Relaxed structures: P-3m1 PtSe2(0001) on Pnma NiSi(011)

8 cells of PtSe2(0001) on 3 of NiSi(011), with [1-100] along [01-1]; the film is strained by +2.7% and +0.4% in the plane and −2.2% along its normal. The learned potential PET-MAD placed the film on the substrate, for up to three pairs of terminations. DFT then relaxed up to 6 Å on each side of the interface, with the rest of the substrate held and the rest of the film rigid, and the same atoms of each slab alone.

The interface (60 Ni, 24 Pt, 48 Se and 60 Si atoms), relaxed in r2SCAN+rVV10:
192
Lattice="0 6.486 0 -15.3269 0 0 0 0 40.96" pbc="T T F"
Si -14.452 1.439 6.525
Si -9.343 1.439 6.525
Si -4.234 1.439 6.525
Si -13.646 4.678 6.517
Si -8.537 4.678 6.517
Si -3.428 4.678 6.517
Ni -12.773 0.145 7.249
Ni -7.664 0.145 7.249
Ni -2.555 0.145 7.249
Ni -10.219 3.39 7.248
Ni -5.11 3.39 7.248
Ni -0.001 3.39 7.248
Ni -12.841 2.756 7.494
Ni -7.732 2.756 7.494
Ni -2.623 2.756 7.494
Ni -15.257 5.998 7.488
Ni -10.148 5.998 7.488
Ni -5.039 5.998 7.488
Si -11.15 1.446 8.17
Si -6.041 1.446 8.17
Si -0.932 1.446 8.17
Si -11.84 4.692 8.168
Si -6.731 4.692 8.168
Si -1.622 4.692 8.168
Si -14.39 2.918 9.233
Si -9.281 2.918 9.233
Si -4.172 2.918 9.233
Si -13.709 6.159 9.232
Si -8.6 6.159 9.232
Si -3.491 6.159 9.232
Ni -12.72 1.607 9.966
Ni -7.611 1.607 9.966
Ni -2.502 1.607 9.966
Ni -10.27 4.851 9.966
Ni -5.161 4.851 9.966
Ni -0.052 4.851 9.966
Ni -15.3 1.036 10.293
Ni -10.191 1.036 10.293
Ni -5.082 1.036 10.293
Ni -12.798 4.28 10.296
Ni -7.689 4.28 10.296
Ni -2.58 4.28 10.296
Si -11.139 2.966 11.077
Si -6.03 2.966 11.077
Si -0.921 2.966 11.077
Si -11.85 6.21 11.076
Si -6.741 6.21 11.076
Si -1.632 6.21 11.076
Si -13.687 1.331 12.019
Si -8.578 1.331 12.019
Si -3.469 1.331 12.019
Si -14.413 4.574 12.019
Si -9.304 4.574 12.019
Si -4.195 4.574 12.019
Ni -10.259 0.033 12.795
Ni -5.15 0.033 12.795
Ni -0.041 0.033 12.795
Ni -12.731 3.276 12.795
Ni -7.622 3.276 12.795
Ni -2.513 3.276 12.795
Ni -15.286 2.69 13.145
Ni -10.177 2.69 13.145
Ni -5.068 2.69 13.145
Ni -12.813 5.933 13.145
Ni -7.704 5.933 13.145
Ni -2.595 5.933 13.145
Si -11.858 1.392 13.921
Si -6.749 1.392 13.921
Si -1.64 1.392 13.921
Si -11.132 4.635 13.921
Si -6.023 4.635 13.921
Si -0.914 4.635 13.921
Si -13.691 3.009 14.87
Si -8.574 3 14.893
Si -3.485 3.017 14.871
Si -9.307 6.242 14.893
Si -14.397 6.26 14.871
Si -4.191 6.252 14.87
Ni -10.233 1.685 15.737
Ni -5.154 1.714 15.652
Ni -0.033 1.699 15.652
Ni -7.649 4.929 15.737
Ni -2.522 4.942 15.652
Ni -12.728 4.957 15.653
Ni -12.804 1.118 15.993
Ni -7.724 1.109 15.983
Ni -2.601 1.119 15.968
Ni -15.281 4.362 15.968
Ni -10.158 4.352 15.983
Ni -5.078 4.361 15.993
Si -1.619 3.049 16.706
Si -11.845 3.068 16.68
Si -6.036 6.311 16.68
Si -0.936 6.292 16.706
Si -6.752 3.029 16.798
Si -11.13 6.272 16.798
Si -4.157 1.33 17.731
Si -13.726 4.573 17.731
Si -14.449 1.307 17.775
Si -3.434 4.55 17.775
Si -9.251 1.315 17.876
Si -8.632 4.558 17.877
Ni -12.731 0.012 18.454
Ni -7.529 0.004 18.459
Ni -2.464 0.028 18.459
Ni -10.354 3.247 18.459
Ni -5.152 3.255 18.454
Ni -0.092 3.271 18.459
Ni -12.841 2.62 18.604
Ni -5.042 5.863 18.604
Ni -2.555 2.631 18.699
Ni -0.001 5.874 18.7
Ni -7.62 2.607 18.899
Ni -10.263 5.849 18.899
Si -5.842 1.306 19.522
Si -11.194 1.36 19.454
Si -0.892 1.356 19.505
Si -12.043 4.55 19.523
Si -6.689 4.603 19.454
Si -1.665 4.599 19.505
Se -4.399 1.7 21.476
Se -13.49 4.943 21.474
Se -8.038 1.838 21.585
Se -9.852 5.081 21.584
Se -11.693 1.734 21.721
Se -6.196 4.977 21.722
Se -0.368 1.736 21.787
Se -2.194 4.979 21.787
Pt -6.146 2.83 22.946
Pt -13.655 2.858 22.924
Pt -11.744 6.074 22.945
Pt -4.236 6.101 22.925
Pt -9.872 2.888 22.968
Pt -2.25 2.851 23.049
Pt -8.019 6.131 22.969
Pt -0.313 6.093 23.049
Se -13.701 0.647 24.201
Se -6.098 0.69 24.228
Se -11.793 3.933 24.227
Se -4.189 3.89 24.201
Se -9.882 0.703 24.255
Se -2.418 0.73 24.262
Se -8.009 3.946 24.255
Se -0.146 3.973 24.262
Se -11.819 1.715 26.732
Se -7.987 1.715 26.732
Se -4.155 1.715 26.732
Se -0.324 1.715 26.732
Se -13.735 4.958 26.732
Se -9.903 4.958 26.732
Se -6.071 4.958 26.732
Se -2.24 4.958 26.732
Pt -13.735 2.785 28.003
Pt -9.903 2.785 28.003
Pt -6.071 2.785 28.003
Pt -2.239 2.785 28.003
Pt -11.819 6.028 28.003
Pt -7.987 6.028 28.003
Pt -4.155 6.028 28.003
Pt -0.324 6.028 28.003
Se -13.735 0.613 29.274
Se -9.903 0.613 29.274
Se -6.071 0.613 29.274
Se -2.239 0.613 29.274
Se -11.819 3.856 29.274
Se -7.987 3.856 29.274
Se -4.155 3.856 29.274
Se -0.324 3.856 29.274
Se -11.817 1.652 31.941
Se -7.986 1.652 31.941
Se -4.154 1.652 31.941
Se -0.322 1.652 31.941
Se -13.733 4.895 31.941
Se -9.902 4.895 31.941
Se -6.07 4.895 31.941
Se -2.238 4.895 31.941
Pt -13.732 2.719 33.196
Pt -9.9 2.719 33.196
Pt -6.069 2.719 33.196
Pt -2.237 2.719 33.196
Pt -11.816 5.962 33.196
Pt -7.984 5.962 33.196
Pt -4.153 5.962 33.196
Pt -0.321 5.962 33.196
Se -13.732 0.544 34.471
Se -9.901 0.544 34.471
Se -6.069 0.544 34.471
Se -2.237 0.544 34.471
Se -11.817 3.787 34.471
Se -7.985 3.787 34.471
Se -4.153 3.787 34.471
Se -0.321 3.787 34.471

The strained slab of P-3m1 PtSe2(0001) alone (24 Pt and 48 Se atoms), relaxed in r2SCAN+rVV10:
72
Lattice="0 6.486 0 -15.3269 0 0 0 0 26.88" pbc="T T F"
Se -11.817 1.724 6.972
Se -7.985 1.723 6.971
Se -4.154 1.724 6.97
Se -0.323 1.724 6.972
Se -13.733 4.967 6.972
Se -9.901 4.967 6.973
Se -6.069 4.966 6.973
Se -2.238 4.967 6.972
Pt -13.734 2.792 8.246
Pt -9.901 2.792 8.246
Pt -6.07 2.791 8.246
Pt -2.239 2.792 8.246
Pt -11.818 6.035 8.245
Pt -7.985 6.035 8.246
Pt -4.154 6.036 8.246
Pt -0.323 6.036 8.245
Se -13.734 0.616 9.502
Se -9.902 0.615 9.503
Se -6.07 0.616 9.503
Se -2.238 0.617 9.503
Se -11.818 3.859 9.502
Se -7.986 3.858 9.502
Se -4.155 3.86 9.503
Se -0.323 3.86 9.502
Se -11.816 1.665 12.171
Se -7.984 1.665 12.171
Se -4.152 1.665 12.171
Se -0.321 1.665 12.171
Se -13.732 4.908 12.171
Se -9.9 4.908 12.171
Se -6.068 4.908 12.171
Se -2.236 4.908 12.171
Pt -13.732 2.736 13.442
Pt -9.9 2.736 13.442
Pt -6.068 2.736 13.442
Pt -2.236 2.736 13.442
Pt -11.816 5.979 13.442
Pt -7.984 5.979 13.442
Pt -4.152 5.979 13.442
Pt -0.321 5.979 13.442
Se -13.731 0.563 14.713
Se -9.9 0.563 14.713
Se -6.068 0.563 14.713
Se -2.236 0.563 14.713
Se -11.816 3.806 14.713
Se -7.984 3.806 14.713
Se -4.152 3.806 14.713
Se -0.32 3.806 14.713
Se -11.814 1.602 17.379
Se -7.983 1.602 17.379
Se -4.151 1.602 17.379
Se -0.319 1.602 17.379
Se -13.73 4.845 17.379
Se -9.899 4.845 17.379
Se -6.067 4.845 17.379
Se -2.235 4.845 17.379
Pt -13.729 2.669 18.635
Pt -9.897 2.669 18.635
Pt -6.065 2.669 18.635
Pt -2.234 2.669 18.635
Pt -11.813 5.912 18.635
Pt -7.981 5.912 18.635
Pt -4.149 5.912 18.635
Pt -0.318 5.912 18.635
Se -13.729 0.494 19.91
Se -9.898 0.494 19.91
Se -6.066 0.494 19.91
Se -2.234 0.494 19.91
Se -11.813 3.737 19.91
Se -7.982 3.737 19.91
Se -4.15 3.737 19.91
Se -0.318 3.737 19.91
